Relaxed structures: Os on InGaP2(001)

The contact is strained to fit the semiconductor's face, in one or more orientations, and the learned potential PET-MAD chose the terminations. DFT then relaxed each cell, with the semiconductor's middle held.

A periodic cell with two interfaces (Ga12In12Os48P29), relaxed in r2SCAN:
101
Lattice="4.002 4.002 0 -8.0041 4.002 0 -3.439 1.8505 38.5366" pbc="T T T"
P -6.003 4.002 0
P -2.001 4.002 0
P 2.001 4.002 0
In -2.001 2.001 1.549
In -6.003 6.003 1.549
In -2.001 6.003 1.549
P 0 2.001 3.098
P -4.002 6.003 3.098
P 0 6.003 3.098
Ga -4.002 4.002 4.406
Ga 0 4.002 4.406
Ga -4.002 8.004 4.406
P -5.994 3.975 5.68
P -1.998 4.02 5.745
P 1.996 4.006 5.704
In -5.851 5.975 7.2
In -2.015 1.994 7.275
In -2.102 6.046 7.317
P 0.091 1.784 8.705
P -4.022 5.722 8.883
P -0.029 5.841 8.855
Ga 0.007 3.723 9.9
Ga -4.206 7.789 9.902
Ga -3.7 2.339 11.144
P 1.938 4.408 11.393
P -1.502 3.949 11.766
P -5.006 5.346 11.955
P -2.921 7.411 11.967
Os -3.44 3.866 13.138
Os -1.412 5.867 13.086
Os -8.48 4.858 13.194
Os -6.419 6.896 13.188
Os -0.924 3.352 13.936
Os -5.952 4.392 13.935
Os -3.927 6.357 13.904
Os 1.054 5.372 13.955
Os -4.452 2.883 15.501
Os -2.437 4.864 15.508
Os -7.437 5.853 15.529
Os -5.424 7.849 15.488
Os -1.952 2.352 16.258
Os 0.072 4.383 16.256
Os -4.928 5.365 16.301
Os -2.94 7.35 16.311
Os -3.429 3.853 17.873
Os -8.446 4.866 17.87
Os -1.43 5.849 17.876
Os -6.447 6.865 17.866
Os -0.932 3.356 18.644
Os -5.942 4.355 18.636
Os 1.07 5.357 18.648
Os -3.939 6.362 18.642
Os -4.437 2.858 20.23
Os -2.439 4.857 20.23
Os -7.433 5.859 20.238
Os -5.435 7.858 20.24
Os -1.939 2.363 20.99
Os 0.058 4.364 20.997
Os -4.932 5.35 21.002
Os -2.927 7.353 21.003
Os -3.432 3.856 22.608
Os -8.427 4.868 22.568
Os -1.433 5.857 22.617
Os -6.451 6.849 22.568
Os -0.947 3.353 23.366
Os -5.923 4.36 23.361
Os 1.08 5.35 23.371
Os -3.949 6.365 23.368
Os -4.429 2.843 24.927
Os -2.444 4.87 24.927
Os -7.439 5.853 24.9
Os -5.433 7.861 24.968
Os 0.05 4.322 25.728
Os -2.921 7.389 25.732
Os -1.925 2.395 25.772
Os -4.946 5.322 25.771
P -8.456 4.874 26.893
P -6.417 6.843 26.89
P -3.826 2.144 27.122
P -3.047 5.564 27.124
In -1.43 3.764 28.29
In -5.447 3.942 28.285
In -5.44 7.856 29.117
P -3.439 3.853 30.086
P -7.239 3.83 30.238
P -7.643 7.878 30.24
Ga -3.506 1.927 31.489
Ga -3.372 5.78 31.488
Ga -7.441 5.853 31.551
P -9.479 5.843 32.8
P -5.403 5.862 32.8
P -1.438 5.853 32.855
In -5.44 3.852 34.372
In -1.438 3.852 34.372
In -5.44 7.854 34.372
P -7.441 3.852 35.921
P -3.439 3.852 35.921
P -7.441 7.854 35.921
Ga -3.439 1.851 37.229
Ga -7.441 5.853 37.229
Ga -3.439 5.853 37.229

A periodic cell with two interfaces (Ga20In20Os96P47), relaxed in r2SCAN:
183
Lattice="4.002 4.002 0 -12.0061 8.0041 0 -4.5721 4.4254 41.7462" pbc="T T T"
P -6.003 4.002 0
P -2.001 4.002 0
P 2.001 4.002 0
P -10.005 8.004 0
P -6.003 8.004 0
In -2.001 2.001 1.549
In -6.003 6.003 1.549
In -2.001 6.003 1.549
In -10.005 10.005 1.549
In -6.003 10.005 1.549
P 0 2.001 3.098
P -8.004 6.003 3.098
P -4.002 6.003 3.098
P 0 6.003 3.098
P -8.004 10.005 3.098
Ga -4.002 4.002 4.406
Ga 0 4.002 4.406
Ga -8.004 8.004 4.406
Ga -4.002 8.004 4.406
Ga -8.004 12.006 4.406
P -2.008 7.985 5.649
P -1.988 3.992 5.703
P -6.001 8.042 5.674
P 2.006 3.938 5.781
P -10.018 8.021 5.763
In -5.996 6.003 7.122
In -2.061 6.015 7.211
In -1.975 1.988 7.261
In -6.127 9.992 7.305
In -9.893 9.955 7.46
P -7.955 5.898 8.667
P -4.075 5.992 8.749
P -0.037 6.275 8.682
P -0.052 2.207 8.95
P -7.937 10.015 9.069
Ga -0.264 4.358 9.912
Ga -7.756 7.835 9.965
Ga -3.931 7.969 9.99
Ga -4.091 4.11 10.2
Ga -12.042 9.287 11.124
P -2.125 4.481 11.417
P -5.825 7.862 11.485
P -2.108 7.804 11.56
P -9.722 9.806 11.632
P 1.276 4.529 11.708
P -9.262 7.03 11.729
Os -2.342 6.094 13.189
Os -7.604 7.498 13.348
Os -10.407 8.209 13.339
Os -5.72 9.398 13.291
Os -11.064 10.842 13.322
Os -9.037 12.853 13.342
Os -4.386 4.141 13.409
Os -3.003 8.826 13.444
Os -8.371 10.185 13.449
Os -1.75 3.495 13.487
Os 0.29 5.552 13.483
Os -5.063 6.808 13.456
Os -3.27 3.052 15.55
Os -1.259 5.058 15.526
Os -3.885 5.699 15.494
Os -6.598 6.381 15.517
Os -9.237 7.054 15.491
Os -1.899 7.709 15.523
Os -4.582 8.391 15.489
Os -7.23 9.036 15.482
Os -9.912 9.733 15.51
Os -12.573 10.363 15.518
Os -7.918 11.73 15.5
Os -10.583 12.382 15.528
Os -2.371 6.181 17.635
Os -5.033 6.835 17.634
Os -7.71 7.505 17.643
Os -10.368 8.168 17.62
Os -3.032 8.834 17.647
Os -5.705 9.52 17.622
Os -11.042 10.84 17.64
Os -9.041 12.843 17.649
Os -1.69 3.505 17.664
Os -4.381 4.179 17.659
Os 0.302 5.492 17.654
Os -8.365 10.167 17.678
Os -3.249 3.046 19.783
Os -1.246 5.048 19.804
Os -3.91 5.711 19.802
Os -6.576 6.379 19.788
Os -9.248 7.043 19.81
Os -1.911 7.705 19.818
Os -4.584 8.38 19.791
Os -7.239 9.039 19.787
Os -9.919 9.71 19.793
Os -12.581 10.376 19.806
Os -7.909 11.72 19.79
Os -10.582 12.381 19.822
Os 0.294 5.508 21.945
Os -2.371 6.169 21.947
Os -5.045 6.85 21.941
Os -10.371 8.173 21.927
Os -3.042 8.842 21.93
Os -5.705 9.506 21.934
Os -8.373 10.176 21.946
Os -11.04 10.842 21.947
Os -9.04 12.84 21.937
Os -1.704 3.512 21.951
Os -4.375 4.173 21.956
Os -7.709 7.506 21.95
Os -3.243 3.044 24.078
Os -1.243 5.038 24.112
Os -3.927 5.719 24.09
Os -6.581 6.376 24.088
Os -9.262 7.043 24.113
Os -1.918 7.718 24.109
Os -4.578 8.381 24.106
Os -7.242 9.055 24.091
Os -9.912 9.707 24.077
Os -12.589 10.384 24.084
Os -7.908 11.712 24.085
Os -10.585 12.382 24.114
Os -4.357 4.153 26.223
Os -2.38 6.164 26.219
Os -5.058 6.861 26.246
Os -7.7 7.477 26.22
Os -10.385 8.178 26.247
Os -3.041 8.843 26.23
Os -5.696 9.486 26.244
Os -8.379 10.185 26.227
Os -11.044 10.806 26.221
Os -9.012 12.841 26.189
Os -11.707 13.531 26.211
Os -13.711 11.495 26.274
Os -3.946 5.682 28.28
Os -6.607 6.335 28.349
Os -1.892 7.702 28.292
Os -7.254 9.005 28.279
Os -9.885 9.712 28.345
Os -5.224 11.057 28.293
Os -10.621 12.354 28.292
Os -1.274 5.034 28.445
Os 0.715 7.095 28.359
Os -12.554 10.436 28.393
Os -7.912 11.689 28.43
Os -4.631 8.371 28.552
P -9.173 12.857 30.036
P -2.895 4.74 30.138
P -10.248 8.121 30.073
P -11.975 11.953 30.119
P -2.924 8.55 30.167
P -6.23 8.532 30.313
In -10.561 10.294 31.73
In -10.546 14.544 31.712
In -6.586 6.526 31.814
In -2.605 6.607 31.916
In -6.486 10.413 31.997
P -12.53 14.438 33.346
P -4.609 6.427 33.436
P -12.569 10.422 33.381
P -8.597 10.437 33.381
P -4.491 10.468 33.499
Ga -4.543 4.415 34.716
Ga -4.557 8.43 34.749
Ga -12.555 12.415 34.684
Ga -8.606 12.454 34.705
Ga -8.571 8.468 34.761
P -10.597 8.431 36.022
P -6.561 8.443 36.045
P -2.546 8.416 36.031
P -14.551 12.433 36.014
P -10.584 12.431 36.028
In -6.573 6.426 37.582
In -2.571 6.426 37.582
In -10.575 10.428 37.582
In -6.573 10.428 37.582
In -10.575 14.431 37.582
P -4.572 6.426 39.131
P -12.576 10.428 39.131
P -8.574 10.428 39.131
P -4.572 10.428 39.131
P -12.576 14.431 39.131
Ga -4.572 4.425 40.438
Ga -8.574 8.427 40.438
Ga -4.572 8.427 40.438
Ga -12.576 12.43 40.438
Ga -8.574 12.43 40.438

A periodic cell with two interfaces (Ga24In24Os120P55), relaxed in r2SCAN:
223
Lattice="-8.0041 0 0 -4.002 -12.0061 0 2.1654 -0.816 41.7566" pbc="T T T"
P -10.005 -8.004 0
P -6.003 -8.004 0
P -6.003 -4.002 0
P -2.001 -4.002 0
P -6.003 0 0
P -2.001 0 0
In -10.005 -10.005 1.549
In -6.003 -10.005 1.549
In -6.003 -6.003 1.549
In -2.001 -6.003 1.549
In -6.003 -2.001 1.549
In -2.001 -2.001 1.549
P -8.004 -10.005 3.098
P -4.002 -10.005 3.098
P -8.004 -6.003 3.098
P -4.002 -6.003 3.098
P -8.004 -2.001 3.098
P -4.002 -2.001 3.098
Ga -8.004 -12.006 4.406
Ga -4.002 -12.006 4.406
Ga -8.004 -8.004 4.406
Ga -4.002 -8.004 4.406
Ga -8.004 -4.002 4.406
Ga -4.002 -4.002 4.406
P -10.011 -12.006 5.732
P -5.994 -11.998 5.746
P -10.011 -8.023 5.684
P -5.989 -8.021 5.72
P -5.975 -4.01 5.72
P -2.024 -4.005 5.699
In -2.153 -6.031 7.215
In -10.057 -9.985 7.273
In -5.95 -9.993 7.325
In -5.88 -6.024 7.273
In -5.933 -2.012 7.278
In -1.974 -2.024 7.268
P -8.043 -5.863 8.55
P -8.032 -10.047 8.783
P -7.954 -1.98 8.807
P -3.941 -2.11 8.869
P -3.973 -9.925 8.972
P -3.984 -6.278 8.979
Ga -8.196 -7.887 9.662
Ga -7.892 -3.991 10.041
Ga -3.863 -11.998 10.105
Ga -3.901 -4.202 10.103
Ga -7.868 -12.081 10.151
Ga -4.154 -8.296 10.833
P -5.849 -11.792 11.435
P -5.952 -4.461 11.356
P -1.833 -4.201 11.432
P -9.848 -12.088 11.478
P -9.713 -7.541 11.503
P -6.886 -7.559 11.553
Os -6.948 -5.813 13.107
Os -1.705 -5.821 13.107
Os -8.329 -8.317 13.23
Os -5.595 -8.317 13.245
Os -3.026 -8.316 13.249
Os -9.677 -10.682 13.319
Os -6.991 -10.695 13.312
Os -4.36 -10.688 13.312
Os -4.337 -5.826 13.297
Os -8.367 -3.439 13.303
Os -3.011 -3.431 13.334
Os -7.019 -1.086 13.319
Os -4.364 -1.057 13.298
Os -1.684 -1.07 13.34
Os -5.681 -3.428 13.371
Os -8.335 -5.085 15.328
Os -4.342 -12.253 15.412
Os -9.679 -12.242 15.41
Os -7.019 -12.247 15.412
Os -5.674 -9.858 15.392
Os -8.335 -9.841 15.434
Os -3.01 -9.848 15.409
Os -7.006 -7.446 15.396
Os -4.335 -7.428 15.361
Os -1.659 -7.446 15.413
Os -2.999 -5.057 15.384
Os -5.676 -5.05 15.407
Os -1.673 -2.671 15.434
Os -7.02 -2.639 15.446
Os -4.339 -2.616 15.453
Os -5.664 -8.262 17.548
Os -9.675 -10.67 17.574
Os -7.001 -10.669 17.582
Os -4.338 -10.667 17.572
Os -8.335 -8.253 17.561
Os -3.003 -8.259 17.552
Os -7.004 -5.865 17.566
Os -4.331 -5.863 17.585
Os -1.666 -5.862 17.564
Os -5.67 -3.47 17.568
Os -3.004 -3.475 17.57
Os -0.332 -3.486 17.572
Os -7.007 -1.055 17.569
Os -4.339 -1.055 17.578
Os -1.674 -1.062 17.563
Os -8.338 -9.843 19.743
Os -5.669 -9.844 19.748
Os -3.003 -9.844 19.748
Os -7.002 -7.449 19.746
Os -4.337 -7.446 19.729
Os -1.668 -7.446 19.746
Os -8.339 -5.047 19.745
Os -7.006 -2.638 19.747
Os -9.676 -12.247 19.773
Os -7.006 -12.249 19.766
Os -4.341 -12.249 19.764
Os -5.671 -5.046 19.758
Os -3.002 -5.048 19.753
Os -4.338 -2.638 19.751
Os -1.669 -2.639 19.751
Os -9.671 -10.675 21.912
Os -7.002 -10.674 21.913
Os -4.337 -10.674 21.914
Os -8.335 -8.27 21.896
Os -5.668 -8.275 21.911
Os -3.001 -8.271 21.905
Os -7.001 -5.877 21.899
Os -4.337 -5.876 21.907
Os -1.669 -5.879 21.9
Os -5.671 -3.474 21.914
Os -3.003 -3.474 21.917
Os -0.332 -3.474 21.916
Os -7.004 -1.073 21.905
Os -4.337 -1.073 21.912
Os -1.668 -1.071 21.903
Os -9.675 -12.261 24.109
Os -7.007 -12.259 24.1
Os -4.334 -12.263 24.102
Os -8.339 -9.852 24.091
Os -5.671 -9.852 24.087
Os -2.999 -9.856 24.082
Os -7.001 -7.456 24.1
Os -4.339 -7.454 24.085
Os -1.665 -7.466 24.095
Os -3.009 -5.056 24.092
Os -0.331 -5.056 24.086
Os -5.672 -5.046 24.107
Os -6.998 -2.653 24.078
Os -4.347 -2.654 24.074
Os -1.671 -2.654 24.076
Os -7.001 -10.665 26.24
Os -3.001 -8.268 26.247
Os -4.342 -5.863 26.244
Os -1.67 -5.885 26.194
Os -3.016 -3.465 26.241
Os -0.322 -3.461 26.231
Os -1.669 -1.086 26.237
Os -9.666 -10.679 26.251
Os -4.339 -10.663 26.252
Os -8.333 -8.27 26.265
Os -5.662 -8.246 26.269
Os -6.996 -5.865 26.251
Os -5.672 -3.468 26.325
Os -4.339 -1.085 26.273
Os 1.007 -1.082 26.275
Os -3.018 -9.806 28.332
Os -2.983 -5.033 28.312
Os -0.375 -5.015 28.306
Os -1.674 -2.677 28.332
Os -7 -12.219 28.385
Os -4.348 -12.233 28.38
Os -8.33 -9.833 28.374
Os -5.657 -9.801 28.355
Os -6.998 -7.457 28.374
Os -4.325 -7.459 28.369
Os -1.663 -7.434 28.357
Os -7.03 -2.639 28.409
Os -4.323 -2.636 28.413
Os -9.677 -12.209 28.463
Os -5.697 -5.017 28.605
P -8.356 -8.268 30.138
P -1.682 -1.196 30.103
P -4.306 -9.135 30.204
P -4.276 -0.81 30.242
P 0.916 -0.821 30.233
P -4.069 -4.93 30.335
P -7.337 -4.878 30.353
In -7.887 -10.575 31.583
In -3.872 -7.018 31.743
In -3.877 -2.897 31.844
In 0.285 -2.867 31.84
In -3.765 -10.927 31.973
In -7.769 -6.724 32.065
P -5.915 -10.84 33.311
P -1.807 -2.835 33.338
P -1.727 -10.77 33.423
P -1.899 -6.816 33.405
P -5.74 -6.876 33.5
P -5.799 -2.796 33.492
Ga -5.831 -8.888 34.737
Ga -1.827 -8.793 34.742
Ga -1.861 -4.806 34.706
Ga -1.86 -0.826 34.663
Ga -5.815 -4.827 34.762
Ga -5.808 -0.779 34.751
P -7.83 -8.823 36.047
P -3.83 -8.836 36.045
P 0.153 -4.825 36.024
P -3.813 -0.816 36.044
P 0.149 -0.802 36.007
P -3.824 -4.812 36.058
In -7.84 -10.821 37.592
In -3.838 -10.821 37.592
In -7.84 -6.819 37.592
In -3.838 -6.819 37.592
In -3.838 -2.817 37.592
In 0.164 -2.817 37.592
P -5.839 -10.821 39.141
P -1.837 -10.821 39.141
P -5.839 -6.819 39.141
P -1.837 -6.819 39.141
P -5.839 -2.817 39.141
P -1.837 -2.817 39.141
Ga -5.839 -8.82 40.449
Ga -1.837 -8.82 40.449
Ga -5.839 -4.818 40.449
Ga -1.837 -4.818 40.449
Ga -5.839 -0.816 40.449
Ga -1.837 -0.816 40.449
